Relaxed structures from a DFT study of these cases:
- a 2-atom Ta cluster on bare monoclinic HfO2(-111)
- a single Ta adatom on bare monoclinic HfO2(-111)
- a 3-atom Ta cluster on bare monoclinic HfO2(-111)
- a 4-atom Ta cluster on bare monoclinic HfO2(-111)
- a 5-atom Ta cluster on bare monoclinic HfO2(-111)
- a 6-atom Ta cluster on bare monoclinic HfO2(-111)

They can include metastable forms and reference structures, such as a clean host or a free molecule. Learned potentials proposed many of the starting structures, and made any amorphous part.

A slab (Hf36O72Ta4), relaxed in r2SCAN+rVV10 with the first 36 atoms held:
112
Lattice="11.8704 0 0 -4.9449 11.0328 0 0 0 27.3" pbc="T T F"
O 7.924 3.174 2
O 2.319 6.852 2
O -3.286 10.529 2
O 10.59 0.416 2.448
O 4.985 4.093 2.448
O -0.62 7.771 2.448
O 4.385 0.5 2.553
O -1.22 4.177 2.553
O 5.045 7.855 2.553
O 8.164 0.628 2.949
Hf 9.442 2.306 2.904
O 2.559 4.306 2.949
Hf 3.837 5.984 2.904
O -3.046 7.983 2.949
Hf -1.768 9.662 2.904
O 1.771 1.988 3.136
O 8.036 5.665 3.136
O 2.431 9.343 3.136
Hf 3.79 2.556 3.16
Hf -1.815 6.234 3.16
Hf 4.451 9.911 3.16
Hf 6.25 0.095 3.445
Hf 0.579 0.316 3.425
Hf 0.645 3.772 3.445
Hf 6.844 3.994 3.425
Hf 6.91 7.45 3.445
Hf 1.239 7.671 3.425
O 5.826 2.098 3.943
O 0.221 5.776 3.943
O 6.486 9.454 3.943
O -0.571 2.208 4.154
O 5.695 5.886 4.154
O 0.09 9.564 4.154
O 8.513 3.06 4.492
O 2.908 6.738 4.492
O -2.697 10.416 4.492
O 3.735 2.902 5.132
O -1.885 6.58 5.14
O 4.41 10.244 5.126
O 6.637 0.181 5.49
O 1.025 3.827 5.501
O 7.31 7.537 5.509
O 0.24 0.265 5.738
O 6.495 3.955 5.734
O 0.881 7.635 5.727
Hf 5.478 2.028 6.025
Hf 6.17 9.36 6.031
Hf -0.145 5.721 6.078
O 4.211 0.433 6.178
O -1.396 4.099 6.212
O 4.879 7.79 6.192
Hf -0.283 2.242 6.266
Hf 5.989 5.944 6.297
Hf 0.364 9.595 6.265
O 9.631 1.678 6.539
Hf 8.525 3.554 6.484
Hf 2.927 7.193 6.478
Hf -2.668 10.889 6.49
O 4.055 5.347 6.583
O -1.562 9.043 6.598
Hf 8.388 0.101 6.696
Hf 2.765 3.78 6.739
Hf -2.784 7.403 6.824
O 2.437 9.192 7.011
O 1.766 1.843 7.077
O 8 5.526 7.093
O 1.628 5.607 7.21
O 7.199 1.914 7.265
O -3.977 9.271 7.307
O 5.199 10.262 7.632
O 4.528 2.861 7.657
O -1.114 6.537 7.677
O -0.289 2.626 8.301
O 5.956 6.423 8.328
O 0.433 10.114 8.288
O 8.794 3.5 8.567
O 3.276 7.283 8.601
O -2.369 10.955 8.611
O 8.044 0.019 8.791
O 2.483 3.702 8.833
O -3.167 7.368 8.955
Hf 2.186 9.141 9.183
Hf 1.45 1.785 9.303
Hf 7.566 1.984 9.311
Hf 7.6 5.494 9.378
Hf 2.019 5.723 9.369
Hf -3.594 9.38 9.352
O 0.785 7.504 9.472
Hf 4.468 3.176 9.628
O 6.467 3.774 9.65
Hf 5.168 10.633 9.587
O 0.257 0.166 9.702
O 0.057 5.058 9.683
Hf -1.353 3.416 9.794
O 5.703 1.426 9.909
Hf -1.164 6.845 9.921
Hf 5.045 7.243 9.943
O 6.364 8.879 9.864
Hf -0.555 10.781 9.868
O 9.444 1.613 10.24
O 3.265 1.646 10.325
O 9.436 5.203 10.296
O -1.779 9.091 10.292
O 3.966 9.159 10.29
O 3.979 5.249 10.362
O 0.355 2.693 10.832
O 6.575 6.332 10.82
O 1.006 9.79 10.818
Ta 1.315 7.801 11.519
Ta 0.641 4.596 11.689
Ta 2.822 5.631 12.085
Ta -0.286 6.66 12.904

A slab (Hf36O72Ta4), relaxed in r2SCAN+rVV10 with the first 36 atoms held:
112
Lattice="11.8704 0 0 -4.9449 11.0328 0 0 0 27.3" pbc="T T F"
O 7.924 3.174 2
O 2.319 6.852 2
O -3.286 10.529 2
O 10.59 0.416 2.448
O 4.985 4.093 2.448
O -0.62 7.771 2.448
O 4.385 0.5 2.553
O -1.22 4.177 2.553
O 5.045 7.855 2.553
O 8.164 0.628 2.949
Hf 9.442 2.306 2.904
O 2.559 4.306 2.949
Hf 3.837 5.984 2.904
O -3.046 7.983 2.949
Hf -1.768 9.662 2.904
O 1.771 1.988 3.136
O 8.036 5.665 3.136
O 2.431 9.343 3.136
Hf 3.79 2.556 3.16
Hf -1.815 6.234 3.16
Hf 4.451 9.911 3.16
Hf 6.25 0.095 3.445
Hf 0.579 0.316 3.425
Hf 0.645 3.772 3.445
Hf 6.844 3.994 3.425
Hf 6.91 7.45 3.445
Hf 1.239 7.671 3.425
O 5.826 2.098 3.943
O 0.221 5.776 3.943
O 6.486 9.454 3.943
O -0.571 2.208 4.154
O 5.695 5.886 4.154
O 0.09 9.564 4.154
O 8.513 3.06 4.492
O 2.908 6.738 4.492
O -2.697 10.416 4.492
O 3.735 2.878 5.134
O -1.872 6.564 5.131
O 4.392 10.256 5.126
O 6.641 0.184 5.503
O 1.032 3.851 5.494
O 7.29 7.513 5.502
O 0.223 0.28 5.723
O 6.5 3.947 5.73
O 0.887 7.614 5.737
Hf 5.493 2.016 6.031
Hf -0.121 5.697 6.023
Hf 6.142 9.39 6.052
O 4.231 0.43 6.23
O -1.392 4.105 6.206
O 4.88 7.773 6.229
Hf -0.287 2.238 6.282
Hf 5.979 5.916 6.281
Hf 0.379 9.599 6.298
Hf 8.536 3.543 6.493
O 4.023 5.343 6.548
Hf 2.93 7.21 6.484
Hf -2.673 10.886 6.495
O 9.642 1.688 6.601
O -1.566 9.028 6.564
Hf 2.77 3.752 6.731
Hf -2.841 7.456 6.738
Hf 8.392 0.069 6.758
O 1.764 1.832 7.047
O 2.426 9.191 7.037
O 8.026 5.522 7.078
O -3.975 9.304 7.212
O 7.217 1.932 7.286
O 1.603 5.573 7.281
O 4.542 2.922 7.646
O -1.073 6.55 7.634
O 5.144 10.225 7.634
O -0.226 2.746 8.306
O 5.963 6.274 8.324
O 0.348 9.938 8.324
O 8.791 3.58 8.628
O 3.181 7.202 8.59
O -2.31 11.003 8.655
O 2.447 3.663 8.838
O -3.144 7.379 8.817
O 7.99 0.001 8.853
Hf 1.463 1.769 9.318
Hf 7.575 2.006 9.335
Hf 1.98 5.649 9.327
Hf 2.028 9.099 9.312
O 0.121 0.172 9.435
Hf 7.68 5.509 9.351
Hf -3.553 9.411 9.364
Hf 4.509 3.292 9.607
Hf -1.117 6.832 9.6
O 6.346 8.758 9.634
O 0.892 7.401 9.703
Hf 5.046 10.549 9.69
O 5.643 1.498 9.805
Hf -1.268 3.451 9.837
O 6.505 3.844 9.774
Hf 4.955 7.134 9.843
O 0.098 5.059 9.864
Hf -0.497 10.815 10.008
O 9.397 1.632 10.239
O 3.865 5.297 10.248
O -2.347 5.338 10.326
O -1.552 8.809 10.268
O 3.897 8.951 10.265
O 3.264 1.903 10.522
O 6.674 6.517 10.85
O 1.086 9.972 10.789
O 0.103 2.409 10.879
Ta 0.287 0.362 11.589
Ta 6.81 8.566 11.718
Ta -2.692 9.326 12.007
Ta 2.593 0.82 12.18

A slab (Hf36O72Ta4), relaxed in r2SCAN+rVV10 with the first 36 atoms held:
112
Lattice="11.8704 0 0 -4.9449 11.0328 0 0 0 27.3" pbc="T T F"
O 7.924 3.174 2
O 2.319 6.852 2
O -3.286 10.529 2
O 10.59 0.416 2.448
O 4.985 4.093 2.448
O -0.62 7.771 2.448
O 4.385 0.5 2.553
O -1.22 4.177 2.553
O 5.045 7.855 2.553
O 8.164 0.628 2.949
Hf 9.442 2.306 2.904
O 2.559 4.306 2.949
Hf 3.837 5.984 2.904
O -3.046 7.983 2.949
Hf -1.768 9.662 2.904
O 1.771 1.988 3.136
O 8.036 5.665 3.136
O 2.431 9.343 3.136
Hf 3.79 2.556 3.16
Hf -1.815 6.234 3.16
Hf 4.451 9.911 3.16
Hf 6.25 0.095 3.445
Hf 0.579 0.316 3.425
Hf 0.645 3.772 3.445
Hf 6.844 3.994 3.425
Hf 6.91 7.45 3.445
Hf 1.239 7.671 3.425
O 5.826 2.098 3.943
O 0.221 5.776 3.943
O 6.486 9.454 3.943
O -0.571 2.208 4.154
O 5.695 5.886 4.154
O 0.09 9.564 4.154
O 8.513 3.06 4.492
O 2.908 6.738 4.492
O -2.697 10.416 4.492
O 3.729 2.893 5.138
O -1.883 6.575 5.124
O 4.406 10.245 5.13
O 6.636 0.179 5.494
O 1.027 3.821 5.503
O 7.303 7.545 5.501
O 0.246 0.272 5.73
O 6.489 3.946 5.732
O 0.879 7.632 5.723
Hf 5.476 2.027 6.028
Hf 6.157 9.373 6.031
Hf -0.124 5.707 6.052
O 4.213 0.428 6.185
O -1.385 4.094 6.24
O 4.884 7.79 6.204
Hf -0.285 2.233 6.273
Hf 5.984 5.934 6.293
Hf 0.37 9.594 6.277
O 9.622 1.679 6.537
Hf 8.522 3.548 6.482
Hf 2.925 7.188 6.482
Hf -2.664 10.899 6.501
O 4.055 5.34 6.573
O -1.562 9.044 6.61
Hf 8.379 0.095 6.716
Hf 2.764 3.777 6.76
Hf -2.823 7.422 6.764
O 2.438 9.186 7.023
O 1.765 1.842 7.114
O 8.009 5.524 7.06
O 1.631 5.603 7.208
O 7.2 1.914 7.276
O -3.98 9.295 7.3
O -1.146 6.541 7.609
O 5.211 10.287 7.634
O 4.527 2.861 7.664
O -0.319 2.531 8.32
O 5.98 6.391 8.32
O 0.456 10.154 8.297
O 8.771 3.537 8.583
O 3.308 7.258 8.592
O -2.354 10.942 8.643
O 8.044 0.007 8.806
O 2.468 3.711 8.854
O -3.183 7.364 8.884
Hf 2.175 9.087 9.216
Hf 7.571 1.975 9.325
O 0.783 7.533 9.255
Hf -3.578 9.379 9.349
Hf 1.433 1.819 9.367
Hf 7.614 5.483 9.38
Hf 2.012 5.753 9.396
O -0.007 5.053 9.524
Hf 4.477 3.175 9.634
Hf 5.169 10.638 9.593
O 6.477 3.762 9.67
Hf -1.158 6.859 9.663
O 0.281 0.169 9.787
Hf -1.345 3.443 9.759
O 6.375 8.873 9.809
O 5.714 1.402 9.944
Hf 5.063 7.244 9.917
Hf -0.524 10.757 9.883
O 9.448 1.62 10.232
O 9.493 5.267 10.327
O -1.729 8.991 10.254
O 3.985 9.149 10.285
O 3.265 1.658 10.352
O 4.019 5.202 10.35
O 6.594 6.34 10.808
O 0.975 9.669 10.845
O 0.334 2.871 10.867
Ta 1.214 7.623 11.631
Ta 0.588 4.88 11.69
Ta 2.967 5.674 12.133
Ta 1.055 6.269 13.856

A slab (Hf36O72Ta4), relaxed in PBEsol with the first 36 atoms held:
112
Lattice="11.8704 0 0 -4.9449 11.0328 0 0 0 27.3" pbc="T T F"
O 7.924 3.174 2
O 2.319 6.852 2
O -3.286 10.529 2
O 10.59 0.416 2.448
O 4.985 4.093 2.448
O -0.62 7.771 2.448
O 4.385 0.5 2.553
O -1.22 4.177 2.553
O 5.045 7.855 2.553
O 8.164 0.628 2.949
Hf 9.442 2.306 2.904
O 2.559 4.306 2.949
Hf 3.837 5.984 2.904
O -3.046 7.983 2.949
Hf -1.768 9.662 2.904
O 1.771 1.988 3.136
O 8.036 5.665 3.136
O 2.431 9.343 3.136
Hf 3.79 2.556 3.16
Hf -1.815 6.234 3.16
Hf 4.451 9.911 3.16
Hf 6.25 0.095 3.445
Hf 0.579 0.316 3.425
Hf 0.645 3.772 3.445
Hf 6.844 3.994 3.425
Hf 6.91 7.45 3.445
Hf 1.239 7.671 3.425
O 5.826 2.098 3.943
O 0.221 5.776 3.943
O 6.486 9.454 3.943
O -0.571 2.208 4.154
O 5.695 5.886 4.154
O 0.09 9.564 4.154
O 8.513 3.06 4.492
O 2.908 6.738 4.492
O -2.697 10.416 4.492
O 3.734 2.877 5.134
O -1.874 6.561 5.13
O 4.391 10.254 5.126
O 6.639 0.185 5.501
O 1.03 3.852 5.493
O 7.286 7.513 5.501
O 0.223 0.279 5.718
O 6.501 3.945 5.727
O 0.887 7.613 5.734
Hf 5.49 2.011 6.024
Hf -0.125 5.693 6.017
Hf 6.139 9.386 6.045
O 4.228 0.427 6.224
O -1.395 4.102 6.203
O 4.875 7.772 6.224
Hf -0.285 2.239 6.278
Hf 5.982 5.918 6.278
Hf 0.382 9.601 6.295
Hf 8.53 3.54 6.491
Hf 2.924 7.207 6.483
Hf -2.679 10.882 6.492
O 9.643 1.689 6.603
O 4.025 5.344 6.553
O -1.564 9.028 6.566
Hf 2.77 3.752 6.733
Hf -2.84 7.459 6.739
Hf 8.393 0.07 6.76
O 1.758 1.831 7.048
O 2.422 9.19 7.038
O 8.022 5.521 7.08
O -3.974 9.301 7.207
O 7.217 1.928 7.283
O 1.603 5.569 7.279
O 4.538 2.916 7.642
O -1.074 6.549 7.628
O 5.144 10.225 7.632
O -0.227 2.747 8.305
O 5.966 6.289 8.32
O 0.346 9.941 8.325
O 8.785 3.582 8.629
O 3.173 7.207 8.592
O -2.31 11.006 8.65
O 2.442 3.658 8.836
O -3.144 7.378 8.815
O 3.041 11.031 8.852
Hf 1.458 1.766 9.314
Hf 7.572 2.009 9.33
Hf 7.678 5.508 9.344
Hf 1.978 5.647 9.322
Hf 2.025 9.093 9.307
O 0.12 0.164 9.434
Hf -3.543 9.418 9.357
Hf 4.503 3.283 9.6
Hf -1.121 6.825 9.593
O 6.354 8.759 9.636
O 0.886 7.395 9.698
Hf 5.038 10.552 9.682
O 5.643 1.499 9.823
Hf -1.272 3.445 9.832
O 6.497 3.846 9.764
Hf 4.951 7.128 9.838
O 0.098 5.055 9.875
Hf -0.496 10.809 10.009
O 9.389 1.631 10.231
O 3.864 5.293 10.237
O -2.349 5.334 10.319
O -1.552 8.801 10.268
O 3.904 8.95 10.261
O 3.256 1.895 10.515
O 1.083 9.959 10.788
O 0.083 2.385 10.877
O 6.674 6.523 10.852
Ta 0.283 0.339 11.577
Ta 6.811 8.563 11.687
Ta -2.698 9.311 12.002
Ta 2.579 0.792 12.15

A slab (Hf36O72Ta4), relaxed in rev-vdW-DF2 with the first 36 atoms held:
112
Lattice="11.8704 0 0 -4.9449 11.0328 0 0 0 27.3" pbc="T T F"
O 7.924 3.174 2
O 2.319 6.852 2
O -3.286 10.529 2
O 10.59 0.416 2.448
O 4.985 4.093 2.448
O -0.62 7.771 2.448
O 4.385 0.5 2.553
O -1.22 4.177 2.553
O 5.045 7.855 2.553
O 8.164 0.628 2.949
Hf 9.442 2.306 2.904
O 2.559 4.306 2.949
Hf 3.837 5.984 2.904
O -3.046 7.983 2.949
Hf -1.768 9.662 2.904
O 1.771 1.988 3.136
O 8.036 5.665 3.136
O 2.431 9.343 3.136
Hf 3.79 2.556 3.16
Hf -1.815 6.234 3.16
Hf 4.451 9.911 3.16
Hf 6.25 0.095 3.445
Hf 0.579 0.316 3.425
Hf 0.645 3.772 3.445
Hf 6.844 3.994 3.425
Hf 6.91 7.45 3.445
Hf 1.239 7.671 3.425
O 5.826 2.098 3.943
O 0.221 5.776 3.943
O 6.486 9.454 3.943
O -0.571 2.208 4.154
O 5.695 5.886 4.154
O 0.09 9.564 4.154
O 8.513 3.06 4.492
O 2.908 6.738 4.492
O -2.697 10.416 4.492
O 3.73 2.876 5.148
O -1.878 6.564 5.145
O 4.388 10.256 5.14
O 6.643 0.186 5.515
O 1.035 3.852 5.507
O 7.292 7.516 5.515
O 0.221 0.276 5.739
O 6.497 3.943 5.746
O 0.883 7.611 5.755
Hf 5.49 2.014 6.046
Hf -0.124 5.697 6.038
Hf 6.14 9.389 6.069
O -1.397 4.102 6.224
O 4.874 7.771 6.244
O 4.224 0.426 6.252
Hf -0.285 2.24 6.304
Hf 5.981 5.917 6.302
Hf 0.381 9.601 6.322
Hf 8.528 3.535 6.513
Hf 2.922 7.202 6.504
Hf -2.682 10.875 6.516
O 9.642 1.683 6.623
O 4.022 5.338 6.569
O -1.567 9.023 6.587
Hf 8.391 0.061 6.788
Hf 2.768 3.743 6.762
Hf -2.844 7.449 6.771
O 1.758 1.826 7.081
O 8.022 5.517 7.106
O 2.423 9.187 7.066
O 7.211 1.923 7.32
O 1.595 5.563 7.318
O -3.982 9.295 7.254
O 4.544 2.913 7.683
O -1.072 6.539 7.672
O 5.147 10.216 7.674
O -0.238 2.735 8.348
O 5.956 6.273 8.361
O 0.341 9.932 8.366
O 3.179 7.201 8.625
O 8.789 3.579 8.663
O -2.312 11.001 8.7
O 2.441 3.652 8.881
O -3.15 7.37 8.864
O 3.042 11.025 8.897
Hf 1.455 1.76 9.373
Hf 7.57 2.003 9.382
Hf 7.674 5.502 9.402
Hf 1.976 5.642 9.375
Hf 2.022 9.094 9.363
Hf -3.551 9.406 9.422
O 0.117 0.157 9.5
Hf 4.499 3.277 9.658
Hf -1.123 6.82 9.651
O 6.344 8.75 9.703
Hf 5.038 10.544 9.744
O 6.498 3.838 9.833
O 0.886 7.393 9.76
O 5.64 1.487 9.863
Hf -1.276 3.438 9.895
O 0.097 5.045 9.929
Hf 4.946 7.121 9.897
Hf -0.509 10.807 10.067
O 9.382 1.626 10.308
O 3.853 5.289 10.314
O -1.557 8.8 10.325
O 3.894 8.941 10.339
O -2.356 5.328 10.396
O 3.255 1.888 10.583
O 0.097 2.389 10.941
O 6.669 6.506 10.916
O 1.082 9.96 10.854
Ta 0.285 0.333 11.677
Ta 6.816 8.556 11.789
Ta -2.683 9.299 12.101
Ta 2.591 0.791 12.258

A slab (Hf36O72Ta4), relaxed in PBEsol with the first 36 atoms held:
112
Lattice="11.8704 0 0 -4.9449 11.0328 0 0 0 27.3" pbc="T T F"
O 7.924 3.174 2
O 2.319 6.852 2
O -3.286 10.529 2
O 10.59 0.416 2.448
O 4.985 4.093 2.448
O -0.62 7.771 2.448
O 4.385 0.5 2.553
O -1.22 4.177 2.553
O 5.045 7.855 2.553
O 8.164 0.628 2.949
Hf 9.442 2.306 2.904
O 2.559 4.306 2.949
Hf 3.837 5.984 2.904
O -3.046 7.983 2.949
Hf -1.768 9.662 2.904
O 1.771 1.988 3.136
O 8.036 5.665 3.136
O 2.431 9.343 3.136
Hf 3.79 2.556 3.16
Hf -1.815 6.234 3.16
Hf 4.451 9.911 3.16
Hf 6.25 0.095 3.445
Hf 0.579 0.316 3.425
Hf 0.645 3.772 3.445
Hf 6.844 3.994 3.425
Hf 6.91 7.45 3.445
Hf 1.239 7.671 3.425
O 5.826 2.098 3.943
O 0.221 5.776 3.943
O 6.486 9.454 3.943
O -0.571 2.208 4.154
O 5.695 5.886 4.154
O 0.09 9.564 4.154
O 8.513 3.06 4.492
O 2.908 6.738 4.492
O -2.697 10.416 4.492
O 3.728 2.889 5.137
O -1.883 6.574 5.123
O 4.404 10.243 5.129
O 6.633 0.18 5.493
O 1.025 3.821 5.502
O 7.299 7.546 5.499
O 0.247 0.27 5.727
O 6.491 3.944 5.728
O 0.88 7.63 5.717
Hf 5.473 2.022 6.022
Hf -0.127 5.702 6.045
Hf 6.152 9.368 6.025
O 4.21 0.425 6.186
O -1.389 4.091 6.234
O 4.88 7.787 6.201
Hf -0.283 2.235 6.271
Hf 5.986 5.935 6.29
Hf 0.372 9.594 6.274
O 9.624 1.679 6.541
Hf 8.518 3.545 6.482
Hf 2.918 7.186 6.481
Hf -2.67 10.896 6.5
O 4.056 5.341 6.572
O -1.563 9.045 6.608
Hf 8.379 0.097 6.719
Hf 2.766 3.779 6.763
Hf -2.824 7.425 6.764
O 2.433 9.185 7.02
O 1.76 1.841 7.115
O 8.005 5.524 7.058
O 1.631 5.6 7.205
O 7.202 1.911 7.272
O -3.982 9.292 7.297
O -1.149 6.541 7.601
O 5.207 10.282 7.63
O 4.527 2.863 7.657
O -0.319 2.538 8.317
O 5.983 6.399 8.316
O 0.455 10.154 8.295
O 8.767 3.539 8.584
O 3.306 7.256 8.591
O -2.358 10.943 8.643
O 8.041 0.001 8.806
O 2.471 3.709 8.852
O -3.185 7.364 8.879
O 0.779 7.528 9.238
Hf 2.17 9.08 9.21
Hf 7.574 1.973 9.32
Hf -3.579 9.381 9.344
Hf 1.432 1.817 9.361
Hf 7.613 5.478 9.373
Hf 2.016 5.749 9.391
O -0.013 5.053 9.51
Hf 4.477 3.171 9.628
Hf -1.163 6.858 9.649
Hf 5.164 10.631 9.587
O 6.478 3.756 9.669
O 0.274 0.17 9.78
Hf -1.345 3.442 9.76
O 6.375 8.875 9.825
O 5.716 1.4 9.947
Hf 5.066 7.239 9.915
Hf -0.525 10.754 9.878
O 9.448 1.613 10.224
O -1.735 8.991 10.247
O 3.268 1.653 10.344
O 4.029 5.197 10.347
O 9.493 5.271 10.323
O 3.981 9.139 10.282
O 6.597 6.333 10.803
O 0.963 9.653 10.847
O 0.341 2.877 10.865
Ta 1.219 7.617 11.608
Ta 0.582 4.89 11.662
Ta 2.956 5.69 12.118
Ta 1.046 6.274 13.832

A slab (Hf36O72Ta4), relaxed in rev-vdW-DF2 with the first 36 atoms held:
112
Lattice="11.8704 0 0 -4.9449 11.0328 0 0 0 27.3" pbc="T T F"
O 7.924 3.174 2
O 2.319 6.852 2
O -3.286 10.529 2
O 10.59 0.416 2.448
O 4.985 4.093 2.448
O -0.62 7.771 2.448
O 4.385 0.5 2.553
O -1.22 4.177 2.553
O 5.045 7.855 2.553
O 8.164 0.628 2.949
Hf 9.442 2.306 2.904
O 2.559 4.306 2.949
Hf 3.837 5.984 2.904
O -3.046 7.983 2.949
Hf -1.768 9.662 2.904
O 1.771 1.988 3.136
O 8.036 5.665 3.136
O 2.431 9.343 3.136
Hf 3.79 2.556 3.16
Hf -1.815 6.234 3.16
Hf 4.451 9.911 3.16
Hf 6.25 0.095 3.445
Hf 0.579 0.316 3.425
Hf 0.645 3.772 3.445
Hf 6.844 3.994 3.425
Hf 6.91 7.45 3.445
Hf 1.239 7.671 3.425
O 5.826 2.098 3.943
O 0.221 5.776 3.943
O 6.486 9.454 3.943
O -0.571 2.208 4.154
O 5.695 5.886 4.154
O 0.09 9.564 4.154
O 8.513 3.06 4.492
O 2.908 6.738 4.492
O -2.697 10.416 4.492
O -1.886 6.577 5.137
O 4.4 10.242 5.144
O 3.724 2.893 5.152
O 6.639 0.182 5.507
O 1.031 3.823 5.516
O 7.303 7.548 5.513
O 0.243 0.268 5.747
O 6.487 3.942 5.749
O 0.877 7.628 5.739
Hf 5.473 2.026 6.044
Hf 6.153 9.371 6.047
Hf -0.126 5.704 6.067
O 4.207 0.425 6.203
O 4.878 7.786 6.228
Hf -0.283 2.235 6.295
O -1.39 4.089 6.253
Hf 5.987 5.935 6.315
Hf 0.372 9.596 6.298
Hf 8.516 3.539 6.503
Hf 2.916 7.179 6.504
Hf -2.672 10.891 6.522
O 9.622 1.674 6.556
O 4.054 5.335 6.596
O -1.563 9.04 6.633
Hf 8.377 0.088 6.747
Hf 2.763 3.77 6.794
Hf -2.826 7.416 6.792
O 1.76 1.838 7.143
O 8.006 5.52 7.085
O 2.433 9.182 7.051
O 1.624 5.594 7.249
O 7.195 1.906 7.312
O -3.988 9.287 7.336
O -1.15 6.527 7.641
O 4.528 2.852 7.702
O 5.212 10.277 7.674
O 0.446 10.154 8.337
O -0.328 2.523 8.359
O 5.978 6.386 8.361
O 8.776 3.534 8.618
O 3.304 7.255 8.635
O -2.357 10.94 8.68
O 2.464 3.704 8.903
O -3.183 7.357 8.926
O 3.097 11.029 8.851
O 0.771 7.53 9.277
Hf 2.164 9.079 9.26
Hf 1.428 1.812 9.417
Hf 7.57 1.969 9.373
Hf 7.613 5.477 9.431
Hf -3.583 9.375 9.397
Hf 2.009 5.746 9.454
O -0.014 5.045 9.569
Hf 5.159 10.625 9.647
Hf 4.474 3.168 9.685
O 6.478 3.755 9.726
Hf -1.162 6.853 9.707
Hf -1.349 3.435 9.819
O 0.272 0.162 9.853
O 6.368 8.863 9.87
Hf -0.532 10.751 9.94
O 5.715 1.395 10.011
Hf 5.057 7.227 9.975
O 9.438 1.61 10.301
O -1.743 8.988 10.323
O 3.259 1.647 10.421
O 4.027 5.196 10.402
O 9.489 5.261 10.401
O 3.969 9.134 10.362
O 0.342 2.864 10.93
O 6.6 6.33 10.874
O 0.968 9.655 10.909
Ta 1.232 7.612 11.699
Ta 0.582 4.885 11.755
Ta 2.967 5.674 12.212
Ta 1.05 6.274 13.938

A slab (Hf36O72Ta5, net moment 1 μB), relaxed in r2SCAN+rVV10 with the first 36 atoms held:
113
Lattice="11.8704 0 0 -4.9449 11.0328 0 0 0 27.3" pbc="T T F"
O 7.924 3.174 2
O 2.319 6.852 2
O -3.286 10.529 2
O 10.59 0.416 2.448
O 4.985 4.093 2.448
O -0.62 7.771 2.448
O 4.385 0.5 2.553
O -1.22 4.177 2.553
O 5.045 7.855 2.553
O 8.164 0.628 2.949
Hf 9.442 2.306 2.904
O 2.559 4.306 2.949
Hf 3.837 5.984 2.904
O -3.046 7.983 2.949
Hf -1.768 9.662 2.904
O 1.771 1.988 3.136
O 8.036 5.665 3.136
O 2.431 9.343 3.136
Hf 3.79 2.556 3.16
Hf -1.815 6.234 3.16
Hf 4.451 9.911 3.16
Hf 6.25 0.095 3.445
Hf 0.579 0.316 3.425
Hf 0.645 3.772 3.445
Hf 6.844 3.994 3.425
Hf 6.91 7.45 3.445
Hf 1.239 7.671 3.425
O 5.826 2.098 3.943
O 0.221 5.776 3.943
O 6.486 9.454 3.943
O -0.571 2.208 4.154
O 5.695 5.886 4.154
O 0.09 9.564 4.154
O 8.513 3.06 4.492
O 2.908 6.738 4.492
O -2.697 10.416 4.492
O 3.73 2.893 5.112
O -1.877 6.553 5.138
O 4.4 10.24 5.135
O 6.634 0.156 5.505
O 1.026 3.863 5.496
O 7.3 7.536 5.502
O 0.227 0.254 5.738
O 6.487 3.957 5.722
O 0.892 7.625 5.734
Hf 5.494 2.025 6.041
Hf -0.122 5.7 6.028
Hf 6.152 9.38 6.029
O 4.224 0.411 6.23
O 4.878 7.782 6.207
Hf -0.282 2.24 6.303
O -1.371 4.104 6.251
Hf 5.978 5.916 6.282
Hf 0.369 9.596 6.3
Hf 8.536 3.53 6.496
Hf 2.937 7.218 6.483
Hf -2.67 10.89 6.494
O 9.645 1.671 6.562
O 4.035 5.36 6.6
O -1.591 9.024 6.56
Hf 8.379 0.098 6.739
Hf 2.777 3.737 6.722
Hf -2.84 7.427 6.745
O 1.76 1.837 7.018
O 8.019 5.508 7.056
O 2.431 9.2 7.063
O 7.242 1.95 7.211
O 1.609 5.607 7.269
O -3.988 9.272 7.301
O 4.467 2.849 7.585
O -1.073 6.602 7.647
O 5.208 10.227 7.647
O -0.321 2.537 8.341
O 6.024 6.405 8.312
O 0.347 9.9 8.345
O 3.181 7.264 8.617
O 8.874 3.64 8.662
O -2.406 10.956 8.652
O 8.089 0.007 8.824
O 2.362 3.66 8.823
O -3.177 7.329 8.85
Hf 1.338 1.763 9.336
Hf 7.703 5.429 9.344
Hf 1.943 5.685 9.304
Hf 2.091 9.13 9.293
Hf -3.614 9.338 9.344
Hf 7.655 2.027 9.362
O 5.703 1.332 9.546
O 6.362 3.813 9.495
Hf 4.352 3.271 9.606
Hf -1.117 6.958 9.612
Hf 5.15 10.499 9.62
O 0.231 0.043 9.744
O 0.892 7.485 9.748
O 0.019 5.166 9.78
Hf 5.015 7.106 9.86
O 6.381 8.724 9.878
Hf -0.63 10.826 9.916
Hf -1.197 3.475 10.024
O 3.793 5.309 10.158
O -1.746 8.955 10.244
O 9.656 1.477 10.287
O 3.932 8.99 10.319
O 3.23 1.698 10.461
O -2.367 5.539 10.521
O 0.417 2.639 10.808
O 1.103 10.052 10.832
O 6.389 6.022 10.875
Ta 6.474 3.843 11.647
Ta 6.335 0.935 11.654
Ta 8.71 2.093 12.093
Ta 8.893 4.526 12.24
Ta 4.325 2.141 12.3
